Relaxed surfaces of AlAs (P63/mmc)

Miller indices refer to the conventional cell with roughly a = 3.8 Å, c = 6.0 Å. A slab's termination, or an adsorbate's site, needn't be the most stable one. Unless it was free, the lattice is the bulk crystal's, which may come from another functional.

A (11-22) slab (12 Al and 12 As atoms), relaxed in RPBE with the first 10 atoms held:
24
Lattice="6.6097 0 0 0 7.1158 0 0 0 23.5827" pbc="T T F"
As 1.102 2.779 10.181
As 2.203 6.337 10.181
Al 0 0.488 10.986
Al 3.305 4.046 10.986
As 4.406 1.755 11.791
As 5.508 5.313 11.791
Al 0 3.023 12.597
Al 3.305 6.581 12.597
As 1.102 0.732 13.402
As 2.203 4.29 13.402
As 2.568 0.737 6.346
As 5.017 4.31 7.374
Al 4.196 2.07 7.576
Al 3.591 6.216 7.971
Al 1.361 1.002 8.429
As 5.614 0.401 8.693
Al 6.278 4.735 9.479
Al 3.636 2.333 14.103
As 4.3 6.668 14.89
Al 1.944 6.067 15.154
Al 6.323 0.853 15.612
Al 5.719 4.999 16.007
As 4.898 2.759 16.208
As 0.737 6.331 17.237

A (11-22) slab with Cl added as an adsorbate (12 Al, 12 As and 1 Cl atoms), relaxed in RPBE with the first 13 atoms held:
25
Lattice="6.6097 0 0 0 7.1158 0 0 0 23.5827" pbc="T T F"
As 2.568 0.737 5.096
As 5.017 4.31 6.124
Al 4.196 2.07 6.326
Al 3.591 6.216 6.721
Al 1.361 1.002 7.179
As 5.614 0.401 7.443
Al 6.278 4.735 8.229
As 1.102 2.779 8.931
As 2.203 6.337 8.931
Al 0 0.488 9.736
Al 3.305 4.046 9.736
As 4.406 1.755 10.541
As 5.508 5.313 10.541
Al 3.388 6.605 11.263
Al 6.322 3.21 11.778
As 1.081 0.699 12.103
As 2.043 4.116 12.229
Al 3.524 2.171 12.882
As 4.115 6.837 13.68
Al 1.769 5.999 13.873
As 5.433 3.203 14.131
Al 6.332 0.901 14.326
Al 5.321 5.308 15.492
As 0.753 6.567 16.022
Cl 4.031 4.928 17.158

A (11-22) slab with OH added as an adsorbate (12 Al, 12 As, 1 H and 1 O atoms), relaxed in RPBE with the first 13 atoms held:
26
Lattice="6.6097 0 0 0 7.1158 0 0 0 23.5827" pbc="T T F"
As 2.568 0.737 5.096
As 5.017 4.31 6.124
Al 4.196 2.07 6.326
Al 3.591 6.216 6.721
Al 1.361 1.002 7.179
As 5.614 0.401 7.443
Al 6.278 4.735 8.229
As 1.102 2.779 8.931
As 2.203 6.337 8.931
Al 0 0.488 9.736
Al 3.305 4.046 9.736
As 4.406 1.755 10.541
As 5.508 5.313 10.541
Al 3.382 6.607 11.259
Al 6.318 3.207 11.779
As 1.076 0.679 12.112
As 2.041 4.104 12.234
Al 3.52 2.154 12.882
As 4.114 6.832 13.669
Al 1.782 5.977 13.896
As 5.432 3.183 14.135
Al 6.322 0.878 14.325
Al 5.301 5.27 15.507
As 0.734 6.547 16.033
O 4.149 4.905 16.75
H 3.999 5.506 17.493
